Relaxed surfaces of AgGaCr4S8 (F-43m)

Miller indices refer to the conventional cell with roughly a = 10.1 Å. A slab's termination, or an adsorbate's site, needn't be the most stable one. Unless it was free, the lattice is the bulk crystal's, which may come from another functional.

A (100) slab (4 Ag, 16 Cr, 4 Ga and 32 S atoms, net moment 0.6 μB), relaxed in r2SCAN with the first 28 atoms held:
56
Lattice="7.1492 0 0 0 7.1492 0 0 0 33.3635" pbc="T T F"
Ag 3.575 3.575 12.237
S 1.671 0 13.424
S 5.479 0 13.424
Cr 0 1.836 13.526
Cr 0 5.313 13.526
S 1.582 3.575 13.636
S 5.568 3.575 13.636
Ga 3.575 0 14.756
S 0 1.993 15.877
S 0 5.156 15.877
Cr 1.739 3.575 15.986
Cr 5.411 3.575 15.986
S 3.575 1.904 16.089
S 3.575 5.245 16.089
Ag 0 0 17.275
S 1.904 3.575 18.461
S 5.245 3.575 18.461
Cr 3.575 1.739 18.564
Cr 3.575 5.411 18.564
S 1.993 0 18.673
S 5.156 0 18.673
Ga 0 3.575 19.794
S 3.575 1.582 20.914
S 3.575 5.568 20.914
Cr 1.836 0 21.023
Cr 5.313 0 21.023
S 0 1.671 21.126
S 0 5.479 21.126
Ag 0 0 7.547
S 1.922 3.575 8.362
S 5.228 3.575 8.362
S 2.086 0 8.536
S 5.063 0 8.536
Cr 3.575 1.838 8.659
Cr 3.575 5.312 8.659
Ga 0 3.575 9.661
S 3.575 1.556 10.933
S 3.575 5.593 10.933
Cr 1.815 0 10.972
Cr 5.334 0 10.972
S 0 1.669 11.034
S 0 5.48 11.034
Ag 3.575 3.575 22.298
S 1.68 0 23.487
S 5.47 0 23.487
Cr 0 1.8 23.611
S 1.547 3.575 23.61
S 5.602 3.575 23.61
Cr 0 5.349 23.611
Ga 3.575 0 24.934
Cr 1.754 3.575 25.856
Cr 5.395 3.575 25.856
S 0 1.974 25.975
S 0 5.175 25.975
S 3.575 1.964 26.12
S 3.575 5.185 26.12

A (110) slab (4 Ag, 16 Cr, 4 Ga and 32 S atoms), relaxed in r2SCAN:
56
Lattice="7.1492 0 0 0 10.0748 0 0 0 28.9318" pbc="T T F"
S 3.575 1.077 7.333
S 3.575 6.497 7.51
Cr 3.575 8.912 7.697
Ag 0 0.053 9.06
Ga 3.575 2.539 9.063
S 1.701 3.891 9.084
S 5.448 3.891 9.084
Cr 1.97 6.236 9.242
Cr 5.18 6.236 9.242
S 1.927 8.621 9.204
S 5.222 8.621 9.204
S 0 6.219 10.724
Cr 0 3.764 10.839
S 3.575 6.459 10.833
Cr 3.575 8.818 10.944
S 3.575 1.187 11.04
S 0 1.422 11.043
Cr 1.744 1.298 12.647
Cr 5.405 1.298 12.647
S 1.57 3.642 12.632
S 5.58 3.642 12.632
Ga 0 7.538 12.671
S 1.895 8.892 12.711
S 5.254 8.892 12.711
Ag 3.575 4.977 12.794
S 0 1.412 14.221
S 3.575 1.186 14.356
Cr 0 3.752 14.365
S 0 6.224 14.576
Cr 3.575 8.789 14.568
S 3.575 6.45 14.711
Ag 0 10.014 16.138
S 1.68 3.854 16.221
S 5.47 3.854 16.221
Ga 3.575 2.501 16.261
Cr 1.83 6.335 16.285
Cr 5.319 6.335 16.285
S 2.005 8.68 16.3
S 5.144 8.68 16.3
S 0 6.224 17.891
S 3.575 6.459 17.888
Cr 0 3.781 17.987
S 0 1.422 18.099
Cr 3.575 8.801 18.093
S 3.575 1.182 18.208
Cr 1.605 1.199 19.69
Cr 5.544 1.199 19.69
S 1.648 3.584 19.728
S 5.502 3.584 19.728
S 1.874 8.929 19.849
S 5.276 8.929 19.849
Ag 3.575 5.089 19.871
Ga 0 7.576 19.869
Cr 0 3.875 21.234
S 0 1.46 21.423
S 0 6.114 21.599

A (311) slab (8 Ag, 32 Cr, 8 Ga and 64 S atoms), relaxed in r2SCAN with the first 40 atoms held:
112
Lattice="12.3537 0 0 -4.079 13.678 0 0 0 27.3288" pbc="T T F"
Ag 6.177 5.605 11.418
Ag 4.137 12.444 11.418
S 5.075 1.539 11.677
S 3.036 8.378 11.677
S 3.883 4.909 11.845
S 1.844 11.748 11.845
S 11.252 1.661 11.876
S 10.285 4.867 11.871
S 9.213 8.5 11.876
S 8.245 11.706 11.871
Cr 0.045 3.76 12.549
Cr -1.994 10.599 12.549
S 2.053 2.71 13.193
S 1.14 5.742 13.189
S 0.013 9.549 13.193
S -0.899 12.581 13.189
S 8.351 2.544 13.295
S 6.311 9.383 13.295
S 7.317 5.957 13.54
S 5.278 12.796 13.54
Ga 6.162 1.877 13.703
Ga 4.123 8.716 13.703
Cr 3.057 4.665 14.034
Cr 1.017 11.504 14.034
Cr 10.274 1.207 14.114
Cr 9.234 4.715 14.117
Cr 8.234 8.046 14.114
Cr 7.194 11.554 14.117
Ag 2.039 0.635 14.465
Ag 0 7.474 14.465
S 11.252 3.408 14.725
S 9.213 10.247 14.725
S 5.075 3.53 14.924
S 4.108 6.735 14.918
S 10.06 6.778 14.892
S 3.036 10.369 14.924
S 2.068 13.574 14.918
S 8.021 13.617 14.892
Cr 6.222 5.629 15.596
Cr 4.182 12.468 15.596
S 6.445 5.688 7.287
S 4.406 12.527 7.287
S 7.402 2.263 7.415
S 5.363 9.102 7.415
Cr 9.23 0.976 8.191
Cr 8.258 4.342 8.166
Cr 7.19 7.815 8.191
Cr 6.218 11.181 8.166
Ga 4.683 5.163 8.546
Ga 2.643 12.002 8.546
S 9.273 6.578 8.627
S 7.234 13.417 8.627
Ag 0.307 2.302 8.806
S 4.16 3.041 8.85
S 10.186 3.064 8.784
Ag -1.733 9.141 8.806
S 2.12 9.88 8.85
S 8.146 9.903 8.784
S 3.094 6.667 8.858
S 1.054 13.506 8.858
Cr 6.213 1.904 9.495
Cr 4.174 8.743 9.495
S 2.131 0.696 10.203
S 8.224 0.878 10.224
S 7.354 3.867 10.2
S 0.092 7.535 10.203
S 6.185 7.717 10.224
S 5.315 10.706 10.2
S 1.114 4.086 10.433
S -0.925 10.925 10.433
Ga -2.029 6.832 10.657
Ga -4.068 13.671 10.657
Cr 3.048 2.832 11.042
Cr 9.281 2.809 11.012
Cr 2.05 6.199 11.018
Cr 7.242 9.648 11.012
Cr 1.008 9.671 11.042
Cr 0.011 13.038 11.018
S 9.408 0.753 16.302
S 2.163 4.416 16.335
S 8.26 4.626 16.306
S 7.368 7.592 16.302
S 0.123 11.255 16.335
S 6.221 11.465 16.306
S 3.249 1.011 16.512
S 1.21 7.85 16.512
Ga -0.048 3.739 16.776
Ga -2.087 10.578 16.776
Cr 9.385 6.584 17.02
Cr 7.345 13.423 17.02
Cr 4.084 3.159 17.131
Cr 3.088 6.517 17.136
Cr 2.045 9.998 17.131
Cr 1.049 13.356 17.136
Ag 8.167 2.492 17.385
Ag 6.128 9.331 17.385
S 5.05 5.266 17.709
S 3.01 12.105 17.709
S -0.036 1.762 17.983
S 5.931 1.817 18.014
S -1.116 5.399 17.988
S -2.075 8.601 17.983
S 3.892 8.656 18.014
S -3.155 12.238 17.988
Cr 2.039 0.642 18.389
Cr -0.001 7.481 18.389
S 2.976 2.684 19.294
S 1.909 6.302 19.299
S 0.937 9.523 19.294
S -0.13 13.141 19.299
Cr 4.717 1.454 19.83
Cr 2.678 8.293 19.83

A (111) slab (4 Ag, 16 Cr, 4 Ga and 32 S atoms), relaxed in r2SCAN with the first 22 atoms held:
56
Lattice="7.1492 0 0 0 12.3537 0 0 0 25.2752" pbc="T T F"
S 0 4.109 10.706
S 3.575 10.286 10.706
S 1.582 0.899 10.764
S 5.568 0.899 10.764
S 3.575 4.333 10.757
S 1.993 7.076 10.764
S 5.156 7.076 10.764
S 0 10.51 10.757
Ag 3.575 2.039 11.573
Ag 0 8.216 11.573
Cr 3.575 6.159 12.245
Cr 0 12.336 12.245
Ga 0 4.094 13.03
Ga 3.575 10.27 13.03
S 0 1.905 13.812
S 1.904 5.18 13.802
S 5.245 5.18 13.802
S 3.575 8.082 13.812
S 1.671 11.357 13.802
S 5.479 11.357 13.802
S 3.575 2.026 14.007
S 0 8.203 14.007
S 1.677 3.139 8.014
S 5.472 3.139 8.014
S 0 6.027 8.032
S 1.898 9.316 8.014
S 5.251 9.316 8.014
S 3.575 12.204 8.032
S 3.575 6.167 8.083
S 0 12.344 8.083
Ga 3.575 2.046 8.268
Ga 0 8.223 8.268
Cr 0 1.996 9.352
Cr 1.839 5.163 9.355
Cr 5.31 5.163 9.355
Cr 3.575 8.173 9.352
Cr 1.736 11.34 9.355
Cr 5.413 11.34 9.355
Cr 1.771 0.986 15.198
Cr 5.379 0.986 15.198
Cr 3.575 4.104 15.211
Cr 1.804 7.163 15.198
Cr 5.345 7.163 15.198
Cr 0 10.281 15.211
S 3.575 6.153 16.477
S 0 12.33 16.477
S 3.575 0.193 16.618
S 1.911 2.974 16.593
S 5.239 2.974 16.593
S 0 6.37 16.618
S 1.664 9.151 16.593
S 5.485 9.151 16.593
Ag 0 4.128 17.424
Ag 3.575 10.305 17.424
Cr 3.575 2.087 17.771
Cr 0 8.263 17.771
